Relaxed crystal structures

NaLiCuOF2 (I4/mmm), relaxed in r2SCAN:
{"group": "I4/mmm", "cell": {"a": 3.959, "c": 16.487}, "sites": [["Na", "4e", 0, 0, 0.1967], ["Li", "4e", 0, 0, 0.3754], ["Cu", "4c", 0, 0.5, 0], ["O", "2a", 0, 0, 0], ["O", "2b", 0, 0, 0.5], ["F", "8g", 0, 0.5, 0.1529]]}

NaLiCuOF2 (P21/m), relaxed in r2SCAN:
{"group": "P2_1/m", "cell": {"a": 5.035, "b": 4.098, "c": 6.703, "beta": 114.07}, "sites": [["Cu", "2e", 0.0836, 0.25, 0.1547], ["O", "2e", 0.9136, 0.25, 0.8463], ["F", "2e", 0.2893, 0.25, 0.4696], ["Li", "2e", 0.703, 0.25, 0.5177], ["Na", "2e", 0.4036, 0.25, 0.8349], ["F", "2e", 0.6347, 0.25, 0.2174]]}

NaLiCuOF2 (P21/c), relaxed in r2SCAN:
{"group": "P2_1/a", "cell": {"a": 6.302, "b": 3.262, "c": 36.891, "beta": 91.3}, "sites": [["Cu", "4e", 0.1161, 0.2507, 0.0253], ["O", "4e", 0.366, 0.91, 0.026], ["Cu", "4e", 0.3488, 0.7449, 0.0778], ["O", "4e", 0.6005, 0.4091, 0.0764], ["Cu", "4e", 0.5789, 0.241, 0.1274], ["O", "4e", 0.831, 0.9227, 0.1287], ["Li", "4e", 0.8554, 0.886, 0.1817], ["F", "4e", 0.0487, 0.3791, 0.183], ["Li", "4e", 0.0488, 0.4032, 0.2345], ["F", "4e", 0.3559, 0.6211, 0.2343], ["Li", "4e", 0.3695, 0.6264, 0.2862], ["F", "4e", 0.5635, 0.131, 0.2856], ["Na", "4e", 0.605, 0.2473, 0.3442], ["F", "4e", 0.8534, 0.7646, 0.3428], ["Na", "4e", 0.8625, 0.7506, 0.406], ["F", "4e", 0.1125, 0.25, 0.4063], ["Na", "4e", 0.1208, 0.25, 0.4687], ["F", "4e", 0.3708, 0.75, 0.4687]]}

NaLiCuOF2 (P1), relaxed in r2SCAN:
{"group": "P1", "cell": {"a": 5.21, "b": 2.954, "c": 47.92, "alpha": 90.06, "beta": 86.35, "gamma": 90.87}, "sites": [["Cu", "1a", 0, 0, 0], ["O", "1a", 0.2469, 0.5128, 0.997], ["O", "1a", 0.7578, 0.4864, -0.0049], ["Cu", "1a", 0.4932, 0.5294, 0.0255], ["Cu", "1a", 0.9813, 0.0534, 0.0562], ["O", "1a", 0.2285, 0.5647, 0.0563], ["O", "1a", 0.7348, 0.5416, 0.0554], ["Cu", "1a", 0.4678, 0.5561, 0.0855], ["Cu", "1a", 0.9523, 0.0584, 0.1157], ["O", "1a", 0.2004, -0.4386, 0.1158], ["O", "1a", 0.7043, 0.5549, 0.1154], ["Cu", "1a", 0.4364, 0.5591, 0.1456], ["Cu", "1a", 0.9201, 1.0596, 0.1754], ["O", "1a", 0.1666, 0.5709, 0.1755], ["O", "1a", 0.6737, 0.5484, 0.1752], ["Cu", "1a", 0.4037, 0.56, 0.2051], ["Cu", "1a", 0.887, 1.061, 0.2352], ["O", "1a", 0.135, 0.5643, 0.2352], ["O", "1a", 0.6392, 0.5574, 0.235], ["Cu", "1a", 0.3707, 0.5666, 0.265], ["Cu", "1a", 0.8541, 0.0739, 0.2957], ["O", "1a", 1.1009, 0.5941, 0.295], ["O", "1a", 0.6083, 0.5539, 0.2947], ["Cu", "1a", 0.3382, 0.6127, 0.3236], ["F", "1a", 1.1058, -0.0572, 0.3506], ["F", "1a", 0.5617, 0.5087, 0.353], ["Na", "1a", 0.3937, -0.0045, 0.3824], ["Na", "1a", 0.8959, 0.4524, 0.378], ["F", "1a", 0.714, -0.0347, 0.4095], ["F", "1a", 0.2042, 0.482, 0.4105], ["Na", "1a", 1.0207, -0.0258, 0.4394], ["Na", "1a", 0.5251, 0.4673, 0.439], ["F", "1a", 0.3375, -0.0339, 0.4687], ["F", "1a", 0.8358, 0.4688, 0.469], ["Na", "1a", 0.6501, -0.0354, 0.4981], ["Na", "1a", 0.151, 0.4634, 0.498], ["F", "1a", 0.9646, -0.0396, 0.5277], ["F", "1a", 0.4641, 0.4609, 0.5277], ["Na", "1a", 0.2782, -0.0428, 0.5569], ["Na", "1a", 0.7784, 0.457, 0.5569], ["F", "1a", 0.5921, -0.0462, 0.5865], ["F", "1a", 0.092, 0.4538, 0.5866], ["Na", "1a", 0.906, -0.0497, 0.6158], ["Na", "1a", 0.406, 0.4503, 0.6158], ["F", "1a", 0.2198, -0.053, 0.6454], ["F", "1a", 0.7198, 0.447, 0.6454], ["Na", "1a", 0.5337, -0.0565, 0.6746], ["Na", "1a", 0.0337, 0.4435, 0.6746], ["F", "1a", 0.8475, -0.0597, 0.7043], ["F", "1a", 0.3475, 0.4403, 0.7043], ["Li", "1a", 0.1694, -0.057, 0.7276], ["Li", "1a", 0.6694, 0.4431, 0.7276], ["F", "1a", 0.4913, -0.0535, 0.7514], ["F", "1a", -0.0085, 0.4464, 0.7515], ["Li", "1a", 0.8126, -0.0511, 0.7747], ["Li", "1a", 0.313, 0.4488, 0.7747], ["F", "1a", 0.1353, -0.0479, 0.7986], ["F", "1a", 0.6347, 0.4524, 0.7985], ["Li", "1a", 0.4561, -0.0454, 0.8218], ["Li", "1a", -0.0431, 0.4547, 0.8219], ["F", "1a", 0.7772, -0.041, 0.8455], ["F", "1a", 0.2797, 0.4571, 0.8458], ["Li", "1a", 0.1005, -0.0392, 0.8694], ["Li", "1a", 0.6012, 0.4602, 0.8684], ["F", "1a", 0.4235, -0.0405, 0.8932], ["F", "1a", -0.0817, 0.4674, 0.8923], ["Li", "1a", 0.7395, -0.0315, 0.9148], ["Li", "1a", 0.2658, 0.462, 0.9176], ["F", "1a", 0.0523, -0.0119, 0.9395], ["F", "1a", 0.5771, 0.4466, 0.9399], ["Li", "1a", 0.4684, 0.1151, 0.9748], ["Li", "1a", -0.1068, 0.4908, 0.9566]]}

NaLiCuOF2 (P1), relaxed in r2SCAN:
{"group": "P1", "cell": {"a": 5.663, "b": 2.947, "c": 44.95, "alpha": 88.6, "beta": 91.46, "gamma": 90.21}, "sites": [["Cu", "1a", 0, 0, 0], ["Cu", "1a", 0.4973, 0.499, 0.0014], ["O", "1a", 0.8162, 0.4925, 0.0166], ["O", "1a", 0.1868, 0.5073, 0.9837], ["Cu", "1a", 0.2343, -0.0252, 0.0587], ["Cu", "1a", 0.7359, 0.4742, 0.0584], ["O", "1a", 0.0527, 0.4676, 0.0749], ["O", "1a", 0.4168, 0.4821, 0.0426], ["Cu", "1a", 0.4707, -0.0541, 0.1163], ["Cu", "1a", 0.9703, 0.4441, 0.1164], ["O", "1a", 0.2886, 0.4384, 0.1326], ["O", "1a", 0.6527, 0.4533, 0.0999], ["Cu", "1a", 0.7053, -0.093, 0.1742], ["Cu", "1a", 0.2055, 0.4028, 0.1741], ["O", "1a", 0.5233, 0.3994, 0.1906], ["O", "1a", 0.8872, 0.4146, 0.1577], ["Cu", "1a", 0.9409, -0.1567, 0.2318], ["Cu", "1a", 0.4397, 0.331, 0.2319], ["O", "1a", 0.7593, 0.3355, 0.2482], ["O", "1a", 0.1218, 0.3514, 0.2153], ["Cu", "1a", 0.1658, -0.2842, 0.2892], ["Cu", "1a", 0.6762, 0.1879, 0.2887], ["O", "1a", -0.0118, 0.2079, 0.3075], ["O", "1a", 0.3533, 0.2212, 0.2726], ["F", "1a", 0.5457, 0.7846, 0.3221], ["Na", "1a", 0.8752, 0.7213, 0.3474], ["Na", "1a", 0.3691, 0.2605, 0.3492], ["F", "1a", 0.1978, 0.7406, 0.3783], ["F", "1a", 0.705, 0.2257, 0.3791], ["Na", "1a", 0.5353, 0.7182, 0.4094], ["Na", "1a", 0.0317, 0.2233, 0.4095], ["F", "1a", 0.8643, 0.7096, 0.44], ["F", "1a", 0.3638, 0.2079, 0.4395], ["Na", "1a", 0.1961, 0.6963, 0.4705], ["Na", "1a", 0.6955, 0.197, 0.4705], ["F", "1a", 0.526, 0.6848, 0.5008], ["F", "1a", 0.0269, 0.1845, 0.5008], ["Na", "1a", 0.8583, 0.6725, 0.5314], ["Na", "1a", 0.358, 0.1725, 0.5317], ["F", "1a", 0.1882, 0.6605, 0.562], ["F", "1a", 0.6893, 0.1605, 0.5617], ["Na", "1a", 0.5234, 0.6483, 0.5927], ["Na", "1a", 0.0176, 0.1484, 0.5925], ["F", "1a", 0.8461, 0.6365, 0.6231], ["F", "1a", 0.3574, 0.1362, 0.6227], ["Na", "1a", 0.1773, 0.6247, 0.6505], ["Na", "1a", 0.6975, 0.124, 0.6574], ["F", "1a", 0.4869, 0.6131, 0.6866], ["F", "1a", 0.0408, 0.1119, 0.6812], ["Li", "1a", 0.3226, 0.1078, 0.6986], ["F", "1a", 0.2922, 0.094, 0.7385], ["F", "1a", 0.7879, 0.095, 0.7402], ["Li", "1a", 0.0219, 0.5967, 0.7388], ["Li", "1a", 0.5581, 0.5939, 0.7398], ["Li", "1a", 0.2987, 0.0786, 0.7828], ["Li", "1a", 0.7991, 0.0786, 0.7834], ["F", "1a", 0.0497, 0.5789, 0.7827], ["F", "1a", 0.5478, 0.5785, 0.783], ["F", "1a", 0.3084, 0.0624, 0.8266], ["F", "1a", 0.8069, 0.0625, 0.8266], ["Li", "1a", 0.0599, 0.5624, 0.8267], ["Li", "1a", 0.5555, 0.5624, 0.8269], ["Li", "1a", 0.3196, 0.0459, 0.8711], ["Li", "1a", 0.8135, 0.0462, 0.8701], ["F", "1a", 0.0687, 0.5465, 0.8698], ["F", "1a", 0.5642, 0.5459, 0.8708], ["F", "1a", 0.3113, 0.0301, 0.9158], ["F", "1a", 0.8311, 0.0304, 0.9127], ["Li", "1a", 0.0636, 0.531, 0.9121], ["Li", "1a", 0.603, 0.5276, 0.9166], ["F", "1a", 0.5819, 0.5131, 0.9592], ["Li", "1a", 0.3483, 0.014, 0.9566]]}

NaLiCuOF2 (P-1), relaxed in r2SCAN:
{"group": "P-1", "cell": {"a": 5.453, "b": 2.94, "c": 46.009, "alpha": 90.83, "beta": 91.05, "gamma": 90.1}, "sites": [["Cu", "2i", 0.1094, 0.4857, 0.0289], ["Cu", "2i", 0.6098, -0.0167, 0.0288], ["O", "2i", 0.9308, -0.0116, 0.0465], ["O", "2i", 0.2879, -0.017, 0.0112], ["Cu", "2i", 0.3295, 0.4424, 0.0862], ["Cu", "2i", 0.8283, -0.0684, 0.0865], ["O", "2i", 0.1512, -0.0546, 0.1038], ["O", "2i", 0.5077, -0.0599, 0.0687], ["Cu", "2i", 0.5415, 0.3433, 0.1439], ["Cu", "2i", 0.0515, 0.8165, 0.143], ["O", "2i", 0.3616, 0.8493, 0.1626], ["O", "2i", 0.726, 0.8371, 0.1262], ["F", "2i", 0.9222, 0.4492, 0.1773], ["Li", "2i", 0.2626, 0.4051, 0.1941], ["Li", "2i", 0.7866, 0.9381, 0.2], ["F", "2i", 0.592, 0.4278, 0.2197], ["F", "2i", 0.1169, 0.9448, 0.2226], ["Li", "2i", 0.9865, 0.4454, 0.2477], ["Li", "2i", 0.4491, 0.9384, 0.2439], ["F", "2i", 0.3118, 0.4505, 0.2703], ["F", "2i", 0.8147, 0.9477, 0.2699], ["Li", "2i", 0.654, 0.4542, 0.2934], ["Li", "2i", 0.1646, -0.0445, 0.2953], ["F", "2i", 1.0166, 0.4608, 0.319], ["F", "2i", 0.5116, -0.0388, 0.3186], ["Na", "2i", 0.3455, 0.4677, 0.3492], ["Na", "2i", 0.8441, -0.0326, 0.3488], ["F", "2i", 0.676, 0.474, 0.3792], ["F", "2i", 0.1757, -0.0259, 0.3792], ["Na", "2i", 1.0068, 0.4805, 0.4094], ["Na", "2i", 0.507, -0.0195, 0.4094], ["F", "2i", 0.338, 0.487, 0.4396], ["F", "2i", 0.8379, -0.013, 0.4396], ["Na", "2i", 0.669, 0.4935, 0.4698], ["Na", "2i", 0.1689, -0.0065, 0.4698], ["F", "1g", 0, 0.5, 0.5], ["F", "1f", 0.5, 0, 0.5]]}

NaLiCuOF2 (P1), relaxed in r2SCAN:
{"group": "P1", "cell": {"a": 5.374, "b": 2.951, "c": 7.669, "alpha": 87.4, "beta": 87.9, "gamma": 90.7}, "sites": [["Cu", "1a", 0, 0, 0], ["Cu", "1a", 0.5002, 0.5006, -0.004], ["O", "1a", 0.8064, 0.4941, 0.1161], ["O", "1a", 0.1881, 0.5068, 0.8801], ["F", "1a", 0.3564, 0.0686, 0.1922], ["Li", "1a", 0.6862, 0.0099, 0.3023], ["Li", "1a", 0.2117, 0.5353, 0.3319], ["F", "1a", 0.0237, 0.0046, 0.4615], ["F", "1a", 0.5172, 0.5334, 0.4688], ["Na", "1a", 0.3305, 0.0173, 0.6555], ["Na", "1a", 0.845, 0.4749, 0.6412], ["F", "1a", 0.6555, 0.94, 0.8067]]}

NaLiCuOF2 (Amm2), relaxed in r2SCAN:
{"group": "Amm2", "cell": {"a": 2.992, "b": 3.027, "c": 178.849}, "sites": [["O", "2a", 0, 0, 0], ["O", "2a", 0, 0, 0.0146], ["O", "2a", 0, 0, 0.0286], ["O", "2a", 0, 0, 0.0427], ["O", "2a", 0, 0, 0.0567], ["O", "2a", 0, 0, 0.0708], ["O", "2a", 0, 0, 0.0849], ["O", "2a", 0, 0, 0.099], ["O", "2a", 0, 0, 0.113], ["O", "2a", 0, 0, 0.1271], ["O", "2a", 0, 0, 0.1412], ["O", "2a", 0, 0, 0.1553], ["O", "2a", 0, 0, 0.1693], ["Cu", "2b", 0.5, 0, 0.0075], ["Cu", "2b", 0.5, 0, 0.0356], ["Cu", "2b", 0.5, 0, 0.0637], ["Cu", "2b", 0.5, 0, 0.0919], ["Cu", "2b", 0.5, 0, 0.1201], ["Cu", "2b", 0.5, 0, 0.1482], ["Cu", "2b", 0.5, 0, 0.1763], ["Cu", "2a", 0, 0, 0.5216], ["Cu", "2a", 0, 0, 0.5497], ["Cu", "2a", 0, 0, 0.5779], ["Cu", "2a", 0, 0, 0.606], ["Cu", "2a", 0, 0, 0.6341], ["Cu", "2a", 0, 0, 0.6622], ["F", "2a", 0, 0, 0.183], ["Na", "2a", 0, 0, 0.6966], ["F", "2b", 0.5, 0, 0.1972], ["Na", "2b", 0.5, 0, 0.2101], ["F", "2a", 0, 0, 0.7104], ["Na", "2a", 0, 0, 0.7234], ["F", "2b", 0.5, 0, 0.2238], ["Na", "2b", 0.5, 0, 0.2367], ["F", "2a", 0, 0, 0.7371], ["Na", "2a", 0, 0, 0.75], ["F", "2b", 0.5, 0, 0.2504], ["Na", "2b", 0.5, 0, 0.2633], ["F", "2a", 0, 0, 0.7637], ["Na", "2a", 0, 0, 0.7767], ["F", "2b", 0.5, 0, 0.2771], ["Na", "2b", 0.5, 0, 0.29], ["F", "2a", 0, 0, 0.7904], ["Na", "2a", 0, 0, 0.8033], ["F", "2b", 0.5, 0, 0.3037], ["Na", "2b", 0.5, 0, 0.3166], ["F", "2a", 0, 0, 0.817], ["Na", "2a", 0, 0, 0.83], ["F", "2b", 0.5, 0, 0.3304], ["Na", "2b", 0.5, 0, 0.3433], ["F", "2a", 0, 0, 0.8437], ["Na", "2a", 0, 0, 0.8565], ["F", "2b", 0.5, 0, 0.3572], ["Li", "2b", 0.5, 0, 0.3687], ["F", "2a", 0, 0, 0.869], ["Li", "2a", 0, 0, 0.8795], ["F", "2b", 0.5, 0, 0.3797], ["Li", "2b", 0.5, 0, 0.3902], ["F", "2a", 0, 0, 0.8905], ["Li", "2a", 0, 0, 0.901], ["F", "2b", 0.5, 0, 0.4012], ["Li", "2b", 0.5, 0, 0.4118], ["F", "2a", 0, 0, 0.912], ["Li", "2a", 0, 0, 0.9225], ["F", "2b", 0.5, 0, 0.4227], ["Li", "2b", 0.5, 0, 0.4333], ["F", "2a", 0, 0, 0.9335], ["Li", "2a", 0, 0, 0.944], ["F", "2b", 0.5, 0, 0.4442], ["Li", "2b", 0.5, 0, 0.4548], ["F", "2a", 0, 0, 0.955], ["Li", "2a", 0, 0, 0.9655], ["F", "2b", 0.5, 0, 0.4657], ["Li", "2b", 0.5, 0, 0.4762], ["F", "2a", 0, 0, 0.9765], ["Li", "2a", 0, 0, 0.9872], ["F", "2b", 0.5, 0, 0.4871], ["Li", "2b", 0.5, 0, 0.4971]]}

NaLiCuOF2 (P1), relaxed in r2SCAN:
{"group": "P1", "cell": {"a": 5.578, "b": 2.988, "c": 46.74, "alpha": 90.86, "beta": 91.8, "gamma": 89.85}, "sites": [["Cu", "1a", 0.111, 0.485, 0.0282], ["Cu", "1a", 0.6115, 0.9826, 0.0281], ["O", "1a", 0.9323, 0.9892, 0.0444], ["O", "1a", 0.2897, 0.9808, 0.012], ["Cu", "1a", 0.3471, 0.4523, 0.0838], ["Cu", "1a", 0.8457, 0.9407, 0.0841], ["O", "1a", 0.1682, 0.9568, 0.0999], ["O", "1a", 0.5254, 0.9482, 0.0677], ["Cu", "1a", 0.5767, 0.3601, 0.1399], ["Cu", "1a", 0.0851, 0.8303, 0.1386], ["O", "1a", 0.3945, 0.8663, 0.1568], ["O", "1a", 0.76, 0.8528, 0.1235], ["Cu", "1a", 0.8765, 0.5039, 0.9722], ["Cu", "1a", 0.3763, 0.0066, 0.9723], ["O", "1a", 0.0553, -0.0003, 0.956], ["O", "1a", 0.698, 0.008, 0.9885], ["Cu", "1a", 0.6408, 0.5391, 0.9165], ["Cu", "1a", 0.142, 0.0505, 0.9164], ["O", "1a", 0.8191, 0.0353, 0.9003], ["O", "1a", 0.4632, 0.0426, 0.9328], ["Cu", "1a", 0.416, 0.6346, 0.861], ["Cu", "1a", 0.9052, 0.1617, 0.8615], ["O", "1a", 0.5905, 0.13, 0.8429], ["O", "1a", 0.2312, 0.1406, 0.8774], ["F", "1a", 0.9759, 0.4919, 0.1734], ["Li", "1a", 0.3078, 0.4078, 0.1875], ["Li", "1a", 0.8851, 0.9987, 0.1969], ["F", "1a", 0.6339, 0.4006, 0.212], ["F", "1a", 0.1872, 0.9654, 0.2174], ["Li", "1a", 0.5051, 0.9072, 0.228], ["Li", "1a", 0.1405, 0.9465, 0.2583], ["F", "1a", 0.4834, 0.9299, 0.2664], ["F", "1a", 0.9865, 0.4491, 0.2725], ["Li", "1a", 0.6526, 0.4329, 0.2784], ["Li", "1a", 1.0215, 0.4526, 0.3133], ["F", "1a", 0.6845, 0.4462, 0.318], ["F", "1a", 0.1852, 0.9545, 0.3261], ["Li", "1a", 0.5239, 0.9501, 0.3302], ["Li", "1a", 0.1796, 0.9623, 0.3663], ["F", "1a", 0.5181, 0.9615, 0.3705], ["F", "1a", 0.0173, 0.4658, 0.3783], ["Li", "1a", 0.6799, 0.4639, 0.3837], ["Li", "1a", 0.0546, 0.4741, 0.4176], ["F", "1a", 0.7215, 0.4735, 0.4246], ["F", "1a", 0.2264, -0.024, 0.4294], ["Li", "1a", 0.5711, -0.0222, 0.4397], ["Li", "1a", 0.1864, -0.0139, 0.4671], ["F", "1a", 0.5048, -0.0113, 0.4806], ["F", "1a", 0.0508, 0.4904, 0.483], ["Na", "1a", 0.3728, 0.4968, 0.5123], ["Na", "1a", 0.8497, -0.0032, 0.509], ["F", "1a", 0.7012, 0.5043, 0.54], ["F", "1a", 0.1991, 0.0041, 0.5402], ["Na", "1a", 0.0341, 0.5115, 0.5693], ["Na", "1a", 0.5354, 0.0117, 0.5698], ["F", "1a", 0.3695, 0.5189, 0.5988], ["F", "1a", 0.8692, 0.0189, 0.5988], ["Na", "1a", 0.7043, 0.5264, 0.6283], ["Na", "1a", 0.204, 0.0263, 0.6282], ["F", "1a", 0.0389, 0.5336, 0.6576], ["F", "1a", 0.5385, 0.0338, 0.6576], ["Na", "1a", 0.3732, 0.5413, 0.687], ["Na", "1a", 0.8737, 0.0408, 0.6869], ["F", "1a", 0.7079, 0.5476, 0.7161], ["F", "1a", 0.2082, 0.0493, 0.7164], ["Na", "1a", 0.0413, 0.5582, 0.7458], ["Na", "1a", 0.5443, 0.0535, 0.7455], ["F", "1a", 0.3806, 0.5563, 0.7753], ["F", "1a", 0.8744, 0.0696, 0.7748], ["Na", "1a", 0.7065, 0.5938, 0.8052], ["Na", "1a", 0.2163, 0.0552, 0.8038], ["F", "1a", 0.0396, 0.5482, 0.8296]]}

NaLiCuOF2 (P-1), relaxed in r2SCAN:
{"group": "P-1", "cell": {"a": 2.931, "b": 5.459, "c": 30.817, "alpha": 92.48, "beta": 92.05, "gamma": 90.03}, "sites": [["Na", "2i", 0.1732, 0.0172, 0.2109], ["Na", "2i", 0.2043, 0.7222, 0.378], ["Na", "2i", 0.2652, 0.4257, 0.5406], ["Na", "2i", 0.3249, 0.1292, 0.7038], ["Li", "2i", 0.1727, 0.3602, 0.2986], ["Li", "2i", 0.2348, 0.074, 0.4594], ["Li", "2i", 0.2955, 0.7791, 0.6214], ["Li", "2i", 0.3797, 0.5092, 0.7791], ["Cu", "2i", 0.0499, 0.9031, 0.0427], ["Cu", "2i", 0.1686, 0.7252, 0.1285], ["Cu", "2i", 0.3015, 0.7835, 0.8723], ["Cu", "2i", 0.4448, 0.5937, 0.9565], ["O", "2i", 0.325, 0.0857, 0.8446], ["O", "2i", 0.3382, 0.4705, 0.8972], ["O", "2i", 0.4396, 0.908, 0.9313], ["O", "2i", 0.4615, 0.284, 0.9835], ["F", "2i", 0.0709, 0.3789, 0.1822], ["F", "2i", 0.1575, 0.6796, 0.2529], ["F", "2i", 0.1908, 0.0686, 0.3405], ["F", "2i", 0.2185, 0.3763, 0.4161], ["F", "2i", 0.2511, 0.7719, 0.5028], ["F", "2i", 0.2793, 0.0799, 0.5785], ["F", "2i", 0.3121, 0.4764, 0.6651], ["F", "2i", 0.3394, 0.7841, 0.7403]]}
